Relaxed structures: P-4m2 AlGaAs2(100) [zincblende (110)] on Pm-3m CsPbCl3(110)

2 cells of AlGaAs2(100) on 1 of CsPbCl3(110), with [001] along [001]; the film is strained by −0.5% and −0.8% in the plane and +0.5% along its normal. The learned potential PET-MAD placed the film on the substrate, for up to three pairs of terminations. DFT then relaxed up to 6 Å on each side of the interface, with the rest of the substrate held and the rest of the film rigid, and the same atoms of each slab alone.

The interface (12 Al, 24 As, 15 Cl, 5 Cs, 12 Ga and 5 Pb atoms), relaxed in r2SCAN+rVV10:
73
Lattice="5.6251 0 0 0 7.9551 0 0 0 56" pbc="T T F"
Cl 2.805 6.743 6.843
Pb 2.804 4.307 7.937
Cs 5.62 0.031 8.444
Cl 5.623 4.157 8.37
Cl 2.805 1.853 9.856
Cl 2.815 5.548 10.32
Cl 0 0 11.998
Pb 2.813 0 11.998
Cs 0 3.978 11.998
Cl 2.813 1.989 13.987
Cl 2.813 5.966 13.987
Cs 0 0 15.976
Cl 0 3.978 15.976
Pb 2.813 3.978 15.976
Cl 2.813 1.989 17.965
Cl 2.813 5.966 17.965
Cl 0 0 19.954
Pb 2.813 0 19.954
Cs 0 3.978 19.954
Cl 2.707 2.175 21.801
Cl 3.015 5.934 22.13
Cs 5.232 0.434 23.221
Cl 0.114 3.914 23.533
Pb 3.246 4.273 24.35
Cl 1.952 7.395 25.253
As 4.649 1.585 26.632
As 4.706 5.567 26.704
Al 0.507 7.575 26.91
Al 0.225 3.539 27.281
Ga 3.439 1.54 28.772
Ga 3.398 5.599 28.785
As 2.035 3.56 28.864
As 1.952 7.558 28.874
As 4.789 1.583 30.84
As 4.786 5.557 30.833
Al 0.587 3.57 30.864
Al 0.574 7.549 30.878
Ga 3.405 1.58 32.865
As 1.985 3.566 32.865
Ga 3.405 5.557 32.865
As 1.985 7.543 32.865
As 4.812 1.596 34.873
Al 0.592 3.583 34.873
As 4.812 5.574 34.873
Al 0.592 7.561 34.873
Ga 3.405 1.58 36.881
As 1.985 3.566 36.881
Ga 3.405 5.557 36.881
As 1.985 7.543 36.881
As 4.812 1.596 38.888
Al 0.592 3.583 38.889
As 4.812 5.574 38.888
Al 0.592 7.561 38.889
Ga 3.405 1.58 40.896
As 1.985 3.566 40.896
Ga 3.405 5.557 40.896
As 1.985 7.543 40.896
As 4.812 1.596 42.904
Al 0.592 3.583 42.904
As 4.812 5.574 42.904
Al 0.592 7.561 42.904
Ga 3.386 1.594 44.886
As 1.956 3.582 44.934
Ga 3.386 5.571 44.886
As 1.956 7.559 44.934
As 4.816 1.597 46.89
As 4.816 5.574 46.89
Al 0.604 3.585 47.017
Al 0.604 7.563 47.017
Ga 2.981 1.598 48.461
Ga 2.981 5.576 48.461
As 1.815 3.588 49.162
As 1.815 7.566 49.162

The strained slab of P-4m2 AlGaAs2(100) [zincblende (110)] alone (12 Al, 24 As and 12 Ga atoms), relaxed in r2SCAN+rVV10:
48
Lattice="5.6251 0 0 0 7.9551 0 0 0 35.84" pbc="T T F"
As 4.597 1.571 6.627
As 4.597 5.549 6.627
Al 0.156 3.56 7.301
Al 0.156 7.537 7.301
Ga 3.41 1.571 8.793
Ga 3.41 5.549 8.793
As 1.979 3.56 8.89
As 1.979 7.537 8.891
As 4.766 1.574 10.871
Al 0.566 3.563 10.905
As 4.766 5.551 10.871
Al 0.566 7.54 10.906
Ga 3.388 1.574 12.901
As 1.969 3.56 12.901
Ga 3.388 5.552 12.901
As 1.969 7.537 12.901
As 4.795 1.591 14.908
Al 0.576 3.578 14.909
As 4.795 5.568 14.908
Al 0.576 7.555 14.909
Ga 3.388 1.574 16.916
As 1.969 3.56 16.916
Ga 3.388 5.552 16.916
As 1.969 7.537 16.916
As 4.795 1.591 18.924
Al 0.576 3.578 18.924
As 4.795 5.568 18.924
Al 0.576 7.555 18.924
Ga 3.388 1.574 20.932
As 1.969 3.56 20.932
Ga 3.388 5.552 20.932
As 1.969 7.537 20.932
As 4.795 1.591 22.939
Al 0.576 3.578 22.94
As 4.795 5.568 22.939
Al 0.576 7.555 22.94
Ga 3.37 1.588 24.922
Ga 3.37 5.565 24.922
As 1.939 3.576 24.97
As 1.939 7.554 24.97
As 4.8 1.591 26.925
As 4.8 5.569 26.925
Al 0.588 3.58 27.053
Al 0.588 7.557 27.053
Ga 2.965 1.592 28.496
Ga 2.965 5.57 28.496
As 1.798 3.582 29.198
As 1.798 7.56 29.198

The interface (12 Al, 24 As, 15 Cl, 5 Cs, 12 Ga and 5 Pb atoms), relaxed in r2SCAN+rVV10:
73
Lattice="5.6251 0 0 0 7.9551 0 0 0 56" pbc="T T F"
Cl 2.805 6.743 6.768
Pb 2.804 4.307 7.862
Cl 5.623 4.157 8.294
Cs 5.62 0.031 8.369
Cl 2.805 1.853 9.78
Cl 2.815 5.548 10.245
Cl 0 0 11.923
Pb 2.813 0 11.923
Cs 0 3.978 11.923
Cl 2.813 1.989 13.912
Cl 2.813 5.966 13.912
Cs 0 0 15.901
Cl 0 3.978 15.901
Pb 2.813 3.978 15.901
Cl 2.813 1.989 17.89
Cl 2.813 5.966 17.89
Cl 0 0 19.878
Pb 2.813 0 19.878
Cs 0 3.978 19.878
Cl 2.773 2.069 21.853
Cl 2.994 5.903 21.958
Cs 5.468 0.307 23.21
Cl 0.049 3.865 23.368
Pb 3.073 4.185 24.133
Cl 1.971 6.772 25.27
As 4.683 0.907 26.694
As 4.711 4.857 26.754
Ga 0.459 6.871 27.069
Ga 0.254 2.855 27.375
Al 3.463 0.868 28.83
Al 3.441 4.898 28.854
As 2.006 6.865 28.945
As 2.064 2.878 28.954
As 4.81 0.89 30.902
Ga 0.608 2.878 30.947
As 4.816 4.872 30.905
Ga 0.611 6.862 30.946
Al 3.433 0.893 32.933
As 2.027 2.884 32.933
Al 3.433 4.871 32.933
As 2.027 6.862 32.933
As 4.826 0.876 34.941
Ga 0.62 2.868 34.941
As 4.826 4.853 34.941
Ga 0.62 6.845 34.941
Al 3.433 0.893 36.949
As 2.027 2.884 36.948
Al 3.433 4.871 36.949
As 2.027 6.862 36.948
As 4.826 0.876 38.956
Ga 0.62 2.868 38.956
As 4.826 4.853 38.956
Ga 0.62 6.845 38.956
Al 3.433 0.893 40.964
As 2.027 2.884 40.964
Al 3.433 4.871 40.964
As 2.027 6.862 40.964
As 4.826 0.876 42.972
Ga 0.62 2.868 42.972
As 4.826 4.853 42.972
Ga 0.62 6.845 42.972
Al 3.422 0.878 44.964
As 2.005 2.866 44.993
Al 3.422 4.855 44.964
As 2.005 6.844 44.993
As 4.834 0.882 46.971
As 4.834 4.859 46.971
Ga 0.638 2.871 47.068
Ga 0.638 6.848 47.068
Al 3.015 0.88 48.566
Al 3.015 4.858 48.566
As 1.83 2.871 49.23
As 1.83 6.849 49.23

The strained slab of P-4m2 AlGaAs2(100) [zincblende (110)] alone (12 Al, 24 As and 12 Ga atoms), relaxed in r2SCAN+rVV10:
48
Lattice="5.6251 0 0 0 7.9551 0 0 0 35.84" pbc="T T F"
As 4.666 0.893 6.637
As 4.665 4.87 6.637
Ga 0.209 2.882 7.34
Ga 0.209 6.859 7.339
Al 3.456 0.893 8.787
Al 3.456 4.87 8.786
As 2.038 2.881 8.91
As 2.038 6.859 8.909
As 4.81 0.893 10.866
Ga 0.611 2.882 10.917
As 4.81 4.871 10.866
Ga 0.612 6.859 10.917
Al 3.438 0.897 12.9
As 2.032 2.887 12.899
Al 3.438 4.874 12.9
As 2.032 6.865 12.899
As 4.831 0.879 14.907
Ga 0.625 2.871 14.907
As 4.831 4.856 14.907
Ga 0.625 6.848 14.907
Al 3.438 0.897 16.915
As 2.032 2.887 16.915
Al 3.438 4.874 16.915
As 2.032 6.865 16.915
As 4.831 0.879 18.923
Ga 0.625 2.871 18.923
As 4.831 4.856 18.923
Ga 0.625 6.848 18.923
Al 3.438 0.897 20.93
As 2.032 2.887 20.93
Al 3.438 4.874 20.93
As 2.032 6.865 20.93
As 4.831 0.879 22.938
Ga 0.625 2.871 22.938
As 4.831 4.856 22.938
Ga 0.625 6.848 22.938
Al 3.427 0.881 24.93
Al 3.427 4.859 24.93
As 2.01 2.869 24.96
As 2.01 6.847 24.96
As 4.839 0.885 26.938
As 4.839 4.862 26.938
Ga 0.643 2.874 27.034
Ga 0.643 6.851 27.034
Al 3.02 0.883 28.533
Al 3.02 4.861 28.533
As 1.835 2.874 29.197
As 1.835 6.852 29.197
